Relaxed structures from a DFT study of N on Se's site in free-standing monolayer 2H-WSe2

They can include metastable forms and reference structures, such as a clean host or a free molecule. Learned potentials proposed many of the starting structures, and made any amorphous part.

A slab (NSe71W36, charge +1, net moment 2 μB), relaxed in HSE06:
108
Lattice="19.7233 0 0 -9.8616 17.0809 0 0 0 19" pbc="T T F"
Se -0.002 1.899 7.681
Se 3.295 1.902 7.935
Se 16.428 1.899 7.932
Se -1.648 4.75 7.932
Se 1.649 4.746 7.935
Se -8.219 16.123 7.935
Se 8.22 16.126 7.936
Se 6.58 1.895 7.974
Se 9.861 1.901 7.99
Se 13.147 1.898 7.975
Se 4.934 4.749 7.97
Se 8.222 4.746 7.991
Se 11.503 4.743 7.991
Se 14.785 4.749 7.969
Se -3.289 7.593 7.975
Se -0.002 7.607 7.957
Se 3.292 7.597 7.974
Se 6.576 7.59 7.991
Se 9.861 7.593 7.997
Se 13.149 7.593 7.991
Se -4.934 10.438 7.99
Se -1.643 10.442 7.983
Se 1.645 10.44 7.983
Se 4.932 10.438 7.991
Se 8.22 10.437 7.992
Se 11.505 10.434 7.991
Se -6.569 13.281 7.974
Se -3.285 13.28 7.983
Se -0.001 13.286 7.986
Se 3.287 13.283 7.984
Se 6.571 13.279 7.975
Se 9.86 13.281 7.971
Se -4.92 16.126 7.956
Se -1.638 16.131 7.983
Se 1.64 16.129 7.983
Se 4.917 16.126 7.957
W 0.002 0.137 9.532
W -1.536 2.784 9.526
W 1.528 2.777 9.531
W 3.281 0.002 9.594
W 9.864 0.002 9.648
W 13.153 0 9.636
W 16.44 0 9.595
W 4.923 2.846 9.621
W 8.209 2.846 9.649
W 11.512 2.842 9.649
W 14.808 2.848 9.62
W -3.279 5.679 9.62
W 0.001 5.691 9.595
W 3.277 5.687 9.621
W 6.569 5.687 9.648
W 13.152 5.691 9.648
W -4.924 8.537 9.65
W -1.643 8.536 9.636
W 1.641 8.531 9.636
W -6.58 11.394 9.65
W -3.286 11.384 9.648
W 0.002 11.388 9.647
W 3.285 11.388 9.649
W 9.864 11.396 9.649
W -8.219 14.241 9.621
W -4.932 14.242 9.636
W -1.647 14.235 9.647
W 1.646 14.232 9.647
W 4.937 14.243 9.637
W 8.218 14.246 9.621
W -3.294 17.077 9.636
W 9.864 5.693 9.657
W 4.929 8.537 9.65
W 8.214 8.542 9.657
W 11.508 8.539 9.657
W 6.578 11.391 9.65
N -0.004 1.902 10.458
Se 3.207 1.903 11.237
Se 16.519 1.9 11.238
Se -1.603 4.67 11.238
Se 1.603 4.668 11.238
Se -8.263 16.2 11.238
Se 8.264 16.205 11.238
Se 6.55 1.893 11.3
Se 9.861 1.899 11.311
Se 13.176 1.897 11.299
Se 4.906 4.733 11.293
Se 8.213 4.741 11.315
Se 11.513 4.738 11.315
Se 14.814 4.733 11.294
Se -3.273 7.568 11.299
Se -0.002 7.566 11.288
Se 3.275 7.572 11.301
Se 6.567 7.584 11.315
Se 9.861 7.592 11.319
Se 13.158 7.587 11.315
Se -4.932 10.439 11.311
Se -1.64 10.43 11.306
Se 1.642 10.427 11.306
Se 4.93 10.439 11.311
Se 8.221 10.447 11.315
Se 11.505 10.444 11.315
Se -6.582 13.308 11.3
Se -3.294 13.288 11.306
Se -0.001 13.286 11.309
Se 3.296 13.291 11.306
Se 6.584 13.305 11.301
Se 9.86 13.314 11.293
Se -4.956 16.147 11.288
Se -1.649 16.135 11.306
Se 1.651 16.133 11.307
Se 4.952 16.147 11.289

A slab (NSe71W36, charge +1), relaxed in rev-vdW-DF2:
108
Lattice="19.8263 0 0 -9.9132 17.1701 0 0 0 19" pbc="T T F"
Se 0 1.908 7.657
Se 3.319 1.907 7.931
Se 16.508 1.907 7.931
Se -1.659 4.782 7.931
Se 1.658 4.782 7.932
Se 0 7.655 7.943
Se -8.253 16.204 7.931
Se -4.937 16.205 7.943
Se 4.936 16.205 7.943
Se 8.253 16.205 7.932
Se 6.622 1.903 7.963
Se 9.913 1.91 7.974
Se 13.206 1.904 7.964
Se 4.96 4.771 7.962
Se 8.263 4.771 7.977
Se 11.563 4.771 7.976
Se 14.865 4.772 7.962
Se -3.307 7.643 7.964
Se 3.307 7.644 7.963
Se 6.611 7.632 7.976
Se 9.913 7.631 7.981
Se 13.215 7.632 7.976
Se -4.959 10.492 7.974
Se -1.654 10.5 7.968
Se 1.653 10.5 7.969
Se 4.958 10.492 7.974
Se 8.261 10.491 7.977
Se 11.565 10.49 7.977
Se -6.599 13.346 7.963
Se 6.599 13.346 7.963
Se -3.299 13.35 7.968
Se 0 13.354 7.969
Se 3.299 13.35 7.969
Se 9.913 13.35 7.962
Se -1.646 16.214 7.968
Se 1.645 16.214 7.968
W 0.001 0.123 9.545
W -1.547 2.801 9.544
W 1.545 2.799 9.545
W 4.955 2.853 9.629
W 14.875 2.854 9.629
W -3.296 5.723 9.629
W -0.001 5.732 9.605
W 3.295 5.726 9.629
W -1.648 8.585 9.643
W 1.648 8.585 9.643
W -8.255 14.315 9.63
W -4.955 14.312 9.643
W 4.955 14.312 9.643
W 8.255 14.316 9.63
W -6.602 17.166 9.605
W -3.307 17.167 9.643
W 3.306 17.166 9.643
W 6.601 17.166 9.605
W 9.913 0.001 9.654
W 8.259 2.861 9.655
W 11.568 2.862 9.655
W 6.603 5.72 9.654
W 9.913 5.722 9.661
W 13.223 5.72 9.654
W -4.955 8.583 9.655
W 4.955 8.583 9.655
W 8.26 8.586 9.661
W 11.566 8.585 9.661
W -6.61 11.449 9.655
W -3.306 11.446 9.654
W 0 11.448 9.652
W 3.306 11.446 9.654
W 6.61 11.449 9.655
W 9.913 11.453 9.654
W -1.652 14.308 9.652
W 1.651 14.308 9.652
N 0 1.908 10.42
Se 3.237 1.906 11.26
Se 6.596 1.902 11.326
Se 9.913 1.908 11.337
Se 13.232 1.902 11.325
Se 16.591 1.906 11.261
Se -1.616 4.71 11.261
Se 1.616 4.712 11.259
Se 4.935 4.757 11.317
Se 8.255 4.767 11.339
Se 11.571 4.767 11.34
Se 14.89 4.758 11.318
Se -3.292 7.621 11.325
Se 0 7.618 11.318
Se 3.292 7.623 11.326
Se 6.604 7.627 11.339
Se 9.913 7.631 11.343
Se 13.223 7.628 11.34
Se -4.957 10.493 11.338
Se -1.651 10.49 11.332
Se 1.651 10.489 11.332
Se 4.956 10.493 11.337
Se 8.261 10.499 11.339
Se 11.564 10.499 11.339
Se -6.61 13.369 11.326
Se -3.307 13.357 11.332
Se 0 13.354 11.335
Se 3.307 13.357 11.332
Se 6.61 13.369 11.326
Se 9.913 13.379 11.318
Se -4.968 16.223 11.318
Se -1.656 16.217 11.332
Se 1.655 16.217 11.332
Se 4.967 16.223 11.318
Se -8.294 16.276 11.26
Se 8.293 16.276 11.26

A slab (NSe161W81, charge +1), relaxed in r2SCAN+rVV10:
243
Lattice="29.6926 0 0 -14.8463 25.7145 0 0 0 19" pbc="T T F"
Se 0 1.905 7.666
Se 3.312 1.904 7.945
Se 26.38 1.904 7.945
Se -1.656 4.773 7.945
Se 1.656 4.773 7.945
Se -13.19 24.751 7.945
Se 13.19 24.751 7.945
Se 6.612 1.9 7.979
Se 9.902 1.906 7.997
Se 13.198 1.907 8.002
Se 16.495 1.907 8.002
Se 19.791 1.906 7.997
Se 23.081 1.9 7.979
Se 4.952 4.764 7.978
Se 8.251 4.763 7.994
Se 11.548 4.763 8.002
Se 14.846 4.763 8.004
Se 18.144 4.763 8.002
Se 21.442 4.763 7.994
Se 24.741 4.764 7.979
Se -3.301 7.633 7.979
Se 0 7.643 7.96
Se 3.301 7.633 7.979
Se 6.601 7.621 7.994
Se 9.898 7.62 8.002
Se 13.197 7.62 8.004
Se 16.496 7.62 8.004
Se 19.794 7.62 8.002
Se 23.092 7.621 7.994
Se -4.952 10.479 7.997
Se -1.652 10.487 7.989
Se 1.652 10.487 7.989
Se 4.952 10.479 7.997
Se 8.25 10.476 8.002
Se 11.548 10.476 8.004
Se 14.846 10.476 8.004
Se 18.145 10.476 8.004
Se 21.443 10.476 8.002
Se -6.6 13.333 8.002
Se -3.301 13.336 7.999
Se 0 13.339 7.997
Se 3.301 13.336 7.999
Se 6.6 13.333 8.002
Se 9.899 13.333 8.004
Se 13.197 13.333 8.004
Se 16.495 13.333 8.004
Se 19.794 13.333 8.004
Se -8.249 16.189 8.002
Se -4.95 16.19 8.002
Se -1.65 16.192 8.001
Se 1.65 16.192 8.001
Se 4.95 16.19 8.002
Se 8.249 16.189 8.002
Se 11.548 16.189 8.002
Se 14.846 16.19 8.002
Se 18.145 16.189 8.002
Se -9.897 19.044 7.997
Se -6.597 19.045 7.999
Se -3.298 19.047 8.001
Se 0 19.048 8.002
Se 3.298 19.047 8.001
Se 6.597 19.045 7.999
Se 9.897 19.044 7.997
Se 13.196 19.045 7.994
Se 16.496 19.045 7.994
Se -11.536 21.896 7.979
Se -8.24 21.898 7.989
Se -4.944 21.902 7.997
Se -1.648 21.905 8.001
Se 1.648 21.905 8.001
Se 4.944 21.902 7.997
Se 8.24 21.898 7.989
Se 11.536 21.896 7.979
Se 14.846 21.901 7.979
Se -9.877 24.75 7.96
Se -6.588 24.759 7.989
Se -3.296 24.763 7.999
Se 0 24.763 8.002
Se 3.296 24.763 7.999
Se 6.588 24.759 7.989
Se 9.877 24.75 7.96
W 0 0.13 9.539
W -1.538 2.792 9.539
W 1.537 2.792 9.539
W 4.945 2.847 9.627
W 24.748 2.847 9.628
W -3.288 5.716 9.628
W 0 5.72 9.602
W 3.288 5.717 9.627
W -1.645 8.571 9.643
W 1.645 8.571 9.643
W -13.19 22.866 9.627
W -9.896 22.862 9.643
W 9.896 22.862 9.643
W 13.189 22.866 9.627
W -11.542 25.712 9.602
W -8.251 25.711 9.643
W 8.251 25.711 9.643
W 11.542 25.712 9.603
W 9.897 0.001 9.66
W 13.196 0.001 9.667
W 16.496 0.001 9.667
W 19.795 0.001 9.66
W 8.243 2.856 9.656
W 11.546 2.859 9.666
W 14.846 2.859 9.668
W 18.147 2.859 9.666
W 21.449 2.857 9.656
W 6.59 5.71 9.654
W 9.895 5.713 9.665
W 13.196 5.715 9.669
W 16.497 5.715 9.669
W 19.798 5.713 9.665
W 23.102 5.71 9.654
W -4.946 8.568 9.656
W 4.946 8.568 9.656
W 8.246 8.57 9.665
W 11.546 8.571 9.668
W 14.846 8.572 9.669
W 18.146 8.571 9.668
W 21.447 8.57 9.665
W -6.599 11.427 9.666
W -3.3 11.428 9.66
W 0 11.43 9.656
W 3.3 11.428 9.66
W 6.599 11.427 9.666
W 9.898 11.428 9.669
W 13.197 11.429 9.669
W 16.496 11.429 9.669
W 19.795 11.428 9.669
W -8.249 14.285 9.668
W -4.95 14.285 9.667
W -1.65 14.285 9.664
W 1.65 14.285 9.664
W 4.95 14.285 9.667
W 8.249 14.285 9.668
W 11.548 14.286 9.669
W 14.846 14.287 9.669
W 18.144 14.286 9.669
W -9.899 17.144 9.666
W -6.6 17.143 9.667
W -3.3 17.142 9.667
W 0 17.143 9.667
W 3.3 17.142 9.667
W 6.6 17.143 9.667
W 9.899 17.144 9.666
W 13.197 17.146 9.665
W 16.495 17.146 9.665
W -11.549 20.005 9.656
W -8.249 20 9.66
W -4.95 20 9.664
W -1.65 20 9.667
W 1.65 20 9.667
W 4.949 20 9.664
W 8.249 20 9.66
W 11.549 20.005 9.656
W 14.846 20.009 9.654
W -6.598 22.857 9.656
W -3.299 22.858 9.664
W 0 22.858 9.667
W 3.299 22.858 9.664
W 6.597 22.857 9.656
N 0 1.905 10.42
Se 3.226 1.904 11.24
Se 26.466 1.904 11.241
Se -1.612 4.699 11.241
Se 1.612 4.699 11.24
Se -13.233 24.826 11.24
Se 13.232 24.826 11.24
Se 6.582 1.898 11.309
Se 9.891 1.905 11.326
Se 13.195 1.906 11.332
Se 16.498 1.906 11.332
Se 19.802 1.905 11.326
Se 23.111 1.899 11.308
Se 4.925 4.748 11.298
Se 24.768 4.748 11.299
Se 8.238 4.759 11.324
Se 11.544 4.762 11.332
Se 14.846 4.763 11.334
Se 18.149 4.762 11.332
Se 21.454 4.759 11.324
Se -3.285 7.608 11.308
Se 0 7.603 11.3
Se 3.285 7.608 11.309
Se 6.591 7.612 11.324
Se 9.894 7.617 11.331
Se 13.196 7.619 11.334
Se 16.497 7.619 11.334
Se 19.798 7.617 11.331
Se 23.102 7.613 11.324
Se -4.946 10.47 11.326
Se -1.647 10.47 11.318
Se 1.647 10.47 11.318
Se 4.946 10.47 11.326
Se 8.246 10.473 11.332
Se 11.547 10.476 11.334
Se 14.846 10.476 11.334
Se 18.146 10.476 11.334
Se 21.446 10.473 11.332
Se -6.598 13.331 11.332
Se -3.299 13.33 11.329
Se 0 13.33 11.327
Se 3.299 13.33 11.329
Se 6.598 13.331 11.332
Se 9.898 13.333 11.334
Se 13.197 13.334 11.334
Se 16.495 13.334 11.334
Se 19.794 13.333 11.334
Se -8.25 16.192 11.332
Se -4.95 16.19 11.332
Se -1.65 16.189 11.331
Se 1.65 16.189 11.331
Se 4.95 16.19 11.332
Se 8.25 16.192 11.332
Se 11.549 16.193 11.332
Se 14.846 16.195 11.331
Se 18.144 16.193 11.332
Se -6.601 19.05 11.329
Se -3.3 19.048 11.331
Se 0 19.048 11.332
Se 3.3 19.048 11.331
Se 6.601 19.05 11.329
Se -9.901 19.054 11.326
Se 9.901 19.054 11.326
Se 13.199 19.058 11.324
Se 16.494 19.058 11.324
Se -11.55 21.922 11.309
Se -8.252 21.91 11.318
Se -4.952 21.907 11.327
Se -1.651 21.906 11.331
Se 1.651 21.906 11.331
Se 4.951 21.907 11.327
Se 8.252 21.91 11.318
Se 11.55 21.922 11.309
Se 14.846 21.933 11.299
Se -9.911 24.77 11.3
Se -6.605 24.763 11.318
Se -3.302 24.763 11.329
Se 0 24.763 11.332
Se 3.302 24.763 11.329
Se 6.605 24.763 11.318
Se 9.911 24.77 11.3

A slab (NSe71W36, net moment 1 μB), relaxed in rev-vdW-DF2:
108
Lattice="19.8263 0 0 -9.9132 17.1701 0 0 0 19" pbc="T T F"
Se 0.001 1.908 7.66
Se 3.31 1.912 7.921
Se 16.516 1.912 7.92
Se -1.659 4.773 7.92
Se 1.659 4.772 7.921
Se 0 7.644 7.94
Se -8.262 16.209 7.921
Se -4.945 16.21 7.94
Se 4.945 16.21 7.94
Se 8.261 16.209 7.921
Se 6.613 1.907 7.96
Se 9.913 1.91 7.973
Se 13.213 1.907 7.96
Se 4.961 4.772 7.955
Se 8.262 4.77 7.975
Se 11.564 4.77 7.975
Se 14.865 4.772 7.955
Se -3.306 7.635 7.959
Se 3.306 7.635 7.959
Se 6.61 7.632 7.975
Se 9.913 7.631 7.98
Se 13.216 7.632 7.975
Se -4.959 10.492 7.972
Se -1.653 10.496 7.966
Se 1.653 10.496 7.966
Se 4.959 10.492 7.972
Se 8.261 10.491 7.975
Se 11.565 10.491 7.975
Se 9.913 13.349 7.955
Se -6.606 13.351 7.96
Se -3.302 13.352 7.966
Se 0 13.355 7.968
Se 3.302 13.352 7.966
Se 6.606 13.351 7.96
Se -1.649 16.216 7.966
Se 1.649 16.216 7.966
W 0 0.131 9.536
W -1.538 2.796 9.536
W 1.539 2.796 9.537
W 3.3 0.002 9.598
W 6.601 -0.001 9.639
W 13.225 -0.001 9.639
W 16.526 0.002 9.598
W 4.945 2.86 9.625
W 14.881 2.86 9.625
W -3.297 5.714 9.625
W 0 5.719 9.598
W 3.297 5.714 9.625
W -1.648 8.579 9.638
W 1.648 8.579 9.638
W -3.305 11.446 9.65
W 0 11.446 9.648
W -8.265 14.319 9.625
W -4.959 14.315 9.638
W -1.653 14.309 9.648
W 1.653 14.309 9.648
W 4.96 14.315 9.638
W 8.265 14.319 9.625
W 9.913 0.001 9.65
W 8.256 2.86 9.652
W 11.571 2.86 9.652
W 6.603 5.72 9.65
W 9.913 5.722 9.659
W 13.223 5.72 9.65
W -4.952 8.581 9.652
W 4.952 8.581 9.652
W 8.26 8.586 9.659
W 11.567 8.586 9.659
W 3.305 11.446 9.65
W -6.61 11.452 9.652
W 6.61 11.452 9.652
W 9.913 11.453 9.65
N 0 1.908 10.467
Se 3.221 1.912 11.26
Se 6.585 1.905 11.321
Se 9.913 1.907 11.332
Se 13.242 1.905 11.321
Se 16.606 1.912 11.26
Se -1.614 4.695 11.26
Se 1.614 4.695 11.26
Se 4.935 4.757 11.315
Se 8.254 4.766 11.335
Se 11.572 4.766 11.335
Se 14.891 4.757 11.315
Se -3.29 7.612 11.32
Se 0 7.604 11.309
Se 3.29 7.612 11.321
Se 6.602 7.627 11.335
Se 9.913 7.631 11.34
Se 13.224 7.627 11.335
Se -4.956 10.493 11.332
Se -1.651 10.485 11.326
Se 1.651 10.485 11.326
Se 4.956 10.493 11.332
Se 8.261 10.501 11.335
Se 11.565 10.501 11.335
Se -6.618 13.376 11.321
Se -3.311 13.36 11.326
Se 0 13.355 11.33
Se 3.311 13.36 11.326
Se 6.618 13.376 11.321
Se 9.913 13.38 11.315
Se -4.98 16.23 11.31
Se -1.66 16.219 11.326
Se 1.66 16.219 11.326
Se 4.98 16.23 11.31
Se -8.306 16.287 11.261
Se 8.306 16.286 11.26

A slab (NSe161W81, net moment 1 μB), relaxed in r2SCAN+rVV10:
243
Lattice="29.6926 0 0 -14.8463 25.7145 0 0 0 19" pbc="T T F"
Se 0 1.905 7.638
Se 3.308 1.909 7.907
Se 26.384 1.909 7.906
Se -1.658 4.768 7.906
Se 1.658 4.768 7.907
Se 0 7.639 7.94
Se -13.196 24.752 7.906
Se -9.881 24.752 7.94
Se 9.881 24.752 7.94
Se 13.196 24.752 7.906
Se 6.609 1.903 7.965
Se 9.903 1.906 8.002
Se 13.199 1.906 8.019
Se 16.494 1.906 8.019
Se 19.789 1.906 8.001
Se 23.084 1.903 7.964
Se 4.958 4.767 7.955
Se 8.255 4.764 7.994
Se 11.551 4.764 8.017
Se 14.846 4.764 8.025
Se 18.142 4.764 8.017
Se 21.437 4.764 7.994
Se 24.734 4.767 7.955
Se -3.303 7.629 7.964
Se 3.303 7.629 7.965
Se 6.604 7.624 7.994
Se 9.902 7.621 8.017
Se 13.198 7.621 8.029
Se 16.494 7.621 8.029
Se 19.791 7.621 8.016
Se 23.089 7.624 7.994
Se -4.953 10.481 8.001
Se -1.652 10.487 7.987
Se 1.652 10.487 7.987
Se 4.953 10.481 8.002
Se 8.252 10.479 8.017
Se 11.549 10.477 8.029
Se 14.846 10.476 8.033
Se 18.143 10.477 8.029
Se 21.441 10.479 8.017
Se -6.6 13.335 8.019
Se -3.301 13.338 8.011
Se 0 13.341 8.007
Se 3.301 13.338 8.011
Se 6.6 13.335 8.019
Se 9.899 13.333 8.025
Se 13.197 13.331 8.029
Se 16.495 13.331 8.029
Se 19.794 13.333 8.025
Se -8.248 16.188 8.019
Se -4.949 16.191 8.019
Se -1.65 16.193 8.018
Se 1.65 16.193 8.018
Se 4.949 16.191 8.019
Se 8.248 16.188 8.018
Se 11.547 16.186 8.017
Se 14.846 16.186 8.016
Se 18.146 16.186 8.017
Se -9.896 19.042 8.002
Se -6.595 19.044 8.011
Se -3.297 19.047 8.018
Se 0 19.048 8.021
Se 3.297 19.047 8.018
Se 6.595 19.044 8.011
Se 9.896 19.042 8.001
Se 13.195 19.04 7.994
Se 16.498 19.041 7.994
Se -11.541 21.897 7.965
Se -8.24 21.897 7.987
Se -4.942 21.901 8.007
Se -1.647 21.904 8.018
Se 1.647 21.904 8.018
Se 4.942 21.901 8.007
Se 8.24 21.897 7.987
Se 11.541 21.897 7.964
Se 14.846 21.894 7.955
Se -6.588 24.759 7.987
Se -3.294 24.761 8.011
Se 0 24.762 8.019
Se 3.294 24.761 8.011
Se 6.588 24.759 7.987
W 0 0.135 9.5
W -1.533 2.79 9.5
W 1.533 2.79 9.5
W 3.292 0.004 9.571
W 6.588 0 9.629
W 23.105 0 9.629
W 26.4 0.004 9.57
W 4.934 2.854 9.603
W 24.759 2.854 9.603
W -3.289 5.703 9.603
W 0 5.707 9.57
W 3.289 5.703 9.603
W 6.589 5.709 9.646
W 23.104 5.709 9.645
W -1.644 8.562 9.629
W 1.644 8.562 9.629
W 14.846 20.011 9.645
W -13.202 22.872 9.603
W -9.903 22.867 9.629
W 9.903 22.867 9.629
W 13.202 22.872 9.603
W 9.893 0.001 9.665
W 13.195 0 9.682
W 16.497 0 9.682
W 19.8 0.001 9.664
W 8.237 2.855 9.652
W 11.543 2.857 9.678
W 14.846 2.857 9.687
W 18.15 2.857 9.678
W 21.456 2.855 9.652
W 9.892 5.712 9.675
W 13.195 5.713 9.69
W 16.498 5.713 9.69
W 19.8 5.712 9.675
W -4.941 8.563 9.652
W 4.941 8.563 9.652
W 8.243 8.568 9.675
W 11.545 8.57 9.691
W 14.846 8.571 9.696
W 18.148 8.57 9.691
W 21.45 8.568 9.675
W -6.596 11.425 9.678
W -3.298 11.424 9.665
W 0 11.425 9.658
W 3.298 11.424 9.665
W 6.596 11.425 9.678
W 9.896 11.428 9.69
W 13.196 11.429 9.696
W 16.496 11.429 9.696
W 19.797 11.428 9.69
W -8.248 14.286 9.686
W -4.948 14.284 9.682
W -1.649 14.284 9.677
W 1.649 14.284 9.677
W 4.948 14.284 9.682
W 8.248 14.286 9.686
W 11.547 14.288 9.69
W 14.846 14.289 9.691
W 18.145 14.288 9.69
W -9.899 17.147 9.678
W -6.599 17.144 9.682
W -3.3 17.143 9.684
W 0 17.142 9.685
W 3.3 17.143 9.684
W 6.599 17.144 9.681
W 9.899 17.147 9.678
W 13.197 17.149 9.675
W 16.496 17.149 9.675
W -11.551 20.011 9.652
W -8.251 20.004 9.665
W -4.951 20.002 9.677
W -1.65 20.001 9.685
W 1.65 20.001 9.685
W 4.951 20.002 9.677
W 8.251 20.004 9.664
W 11.551 20.011 9.652
W -6.602 22.859 9.658
W -3.301 22.858 9.677
W 0 22.858 9.684
W 3.301 22.858 9.677
W 6.602 22.859 9.657
N 0 1.905 10.429
Se 3.205 1.909 11.215
Se 26.487 1.909 11.215
Se -1.606 4.679 11.215
Se 1.606 4.679 11.215
Se -13.247 24.841 11.215
Se 13.247 24.841 11.215
Se 6.56 1.902 11.294
Se 9.878 1.904 11.33
Se 13.19 1.904 11.347
Se 16.502 1.904 11.347
Se 19.815 1.904 11.329
Se 23.133 1.902 11.294
Se 4.915 4.743 11.282
Se 24.777 4.743 11.282
Se 8.226 4.754 11.322
Se 11.536 4.758 11.346
Se 18.156 4.758 11.346
Se 21.467 4.754 11.322
Se -3.278 7.587 11.294
Se 0 7.579 11.277
Se 3.278 7.587 11.294
Se 6.581 7.604 11.322
Se 9.886 7.612 11.345
Se 19.807 7.612 11.345
Se 23.112 7.604 11.322
Se -4.939 10.459 11.329
Se -1.644 10.453 11.314
Se 1.644 10.453 11.314
Se 4.939 10.459 11.33
Se 8.239 10.469 11.346
Se 21.453 10.469 11.346
Se -6.595 13.328 11.347
Se -3.296 13.322 11.339
Se 0 13.32 11.336
Se 3.296 13.322 11.339
Se 6.595 13.328 11.347
Se -8.251 16.196 11.347
Se -4.95 16.19 11.348
Se -1.65 16.186 11.347
Se 1.65 16.186 11.347
Se 4.95 16.19 11.347
Se 8.251 16.196 11.347
Se 11.549 16.202 11.346
Se 14.846 16.204 11.345
Se 18.143 16.202 11.346
Se -3.304 19.05 11.347
Se 0 19.048 11.35
Se 3.304 19.05 11.347
Se -9.907 19.065 11.33
Se -6.606 19.056 11.34
Se 6.607 19.056 11.339
Se 9.907 19.065 11.329
Se 13.201 19.071 11.322
Se 16.492 19.071 11.322
Se -11.564 21.94 11.294
Se -8.266 21.921 11.314
Se -4.96 21.912 11.336
Se -1.654 21.908 11.347
Se 1.654 21.908 11.347
Se 4.96 21.912 11.336
Se 8.266 21.921 11.314
Se 11.564 21.94 11.294
Se 14.846 21.943 11.282
Se -9.933 24.782 11.277
Se -6.621 24.769 11.315
Se -3.31 24.765 11.34
Se 0 24.764 11.348
Se 3.31 24.765 11.339
Se 6.621 24.769 11.314
Se 9.933 24.782 11.277
Se 14.846 4.759 11.354
Se 13.193 7.616 11.357
Se 16.5 7.616 11.357
Se 11.542 10.474 11.357
Se 14.846 10.476 11.362
Se 18.15 10.474 11.357
Se 9.895 13.335 11.354
Se 13.196 13.339 11.357
Se 16.497 13.339 11.357
Se 19.797 13.335 11.354

A slab (NSe71W36, charge -1), relaxed in rev-vdW-DF2:
108
Lattice="19.8263 0 0 -9.9132 17.1701 0 0 0 19" pbc="T T F"
Se 0 1.908 7.656
Se 3.302 1.92 7.918
Se 16.524 1.92 7.918
Se -1.661 4.762 7.918
Se 1.662 4.761 7.918
Se 0.001 7.634 7.945
Se -8.272 16.212 7.918
Se -4.954 16.215 7.944
Se 4.954 16.215 7.944
Se 8.273 16.212 7.918
Se 6.608 1.909 7.962
Se 9.914 1.909 7.979
Se 13.219 1.909 7.962
Se 4.966 4.775 7.955
Se 8.264 4.769 7.981
Se 11.564 4.769 7.981
Se 14.862 4.774 7.955
Se -3.304 7.63 7.962
Se 3.305 7.63 7.962
Se 6.61 7.633 7.981
Se 9.914 7.631 7.987
Se 13.217 7.633 7.981
Se -4.957 10.492 7.979
Se -1.653 10.493 7.973
Se 1.654 10.493 7.973
Se 4.958 10.492 7.979
Se 8.26 10.491 7.981
Se 11.567 10.491 7.981
Se 9.914 13.344 7.955
Se -6.61 13.355 7.962
Se -3.304 13.354 7.973
Se 0 13.355 7.974
Se 3.305 13.354 7.973
Se 6.611 13.355 7.962
Se -1.651 16.217 7.973
Se 1.652 16.217 7.973
W 0 0.149 9.533
W -1.523 2.787 9.534
W 1.522 2.787 9.534
W 3.29 0.009 9.597
W 6.597 0.001 9.642
W 13.23 0.001 9.642
W 16.537 0.008 9.597
W 4.943 2.868 9.626
W 14.885 2.867 9.627
W 0.001 5.706 9.597
W 3.303 5.708 9.627
W 16.525 5.708 9.627
W -1.647 8.574 9.642
W 1.648 8.574 9.642
W -4.963 14.318 9.642
W 4.964 14.318 9.642
W 8.274 14.318 9.626
W 11.553 14.318 9.626
W 9.914 0 9.655
W 8.253 2.857 9.656
W 11.574 2.858 9.656
W 6.605 5.721 9.654
W 9.914 5.721 9.664
W 13.223 5.721 9.654
W -4.948 8.58 9.656
W 4.949 8.58 9.656
W 8.26 8.586 9.664
W 11.568 8.586 9.664
W -3.304 11.447 9.655
W 0 11.445 9.653
W 3.305 11.446 9.655
W -6.609 11.456 9.656
W 6.61 11.456 9.656
W 9.914 11.452 9.654
W -1.653 14.309 9.653
W 1.654 14.309 9.653
N -0.001 1.908 10.519
Se 3.206 1.921 11.263
Se 6.576 1.907 11.324
Se 9.914 1.907 11.335
Se 13.251 1.907 11.324
Se 16.621 1.921 11.264
Se -1.614 4.678 11.264
Se 1.615 4.678 11.264
Se 4.936 4.757 11.319
Se 8.254 4.764 11.339
Se 11.574 4.764 11.339
Se 14.892 4.757 11.319
Se -3.287 7.603 11.324
Se 0.001 7.589 11.309
Se 3.288 7.603 11.324
Se 6.601 7.627 11.339
Se 9.914 7.631 11.344
Se 13.227 7.627 11.339
Se -4.955 10.493 11.335
Se -1.65 10.48 11.329
Se 1.651 10.48 11.329
Se 4.956 10.493 11.335
Se 8.261 10.502 11.339
Se 11.566 10.502 11.339
Se -6.624 13.383 11.324
Se -3.314 13.362 11.329
Se 0 13.355 11.333
Se 3.315 13.362 11.329
Se 6.625 13.383 11.324
Se 9.914 13.379 11.319
Se -4.993 16.237 11.309
Se -1.664 16.221 11.329
Se 1.664 16.221 11.329
Se 4.993 16.237 11.309
Se -8.321 16.295 11.263
Se 8.322 16.295 11.263
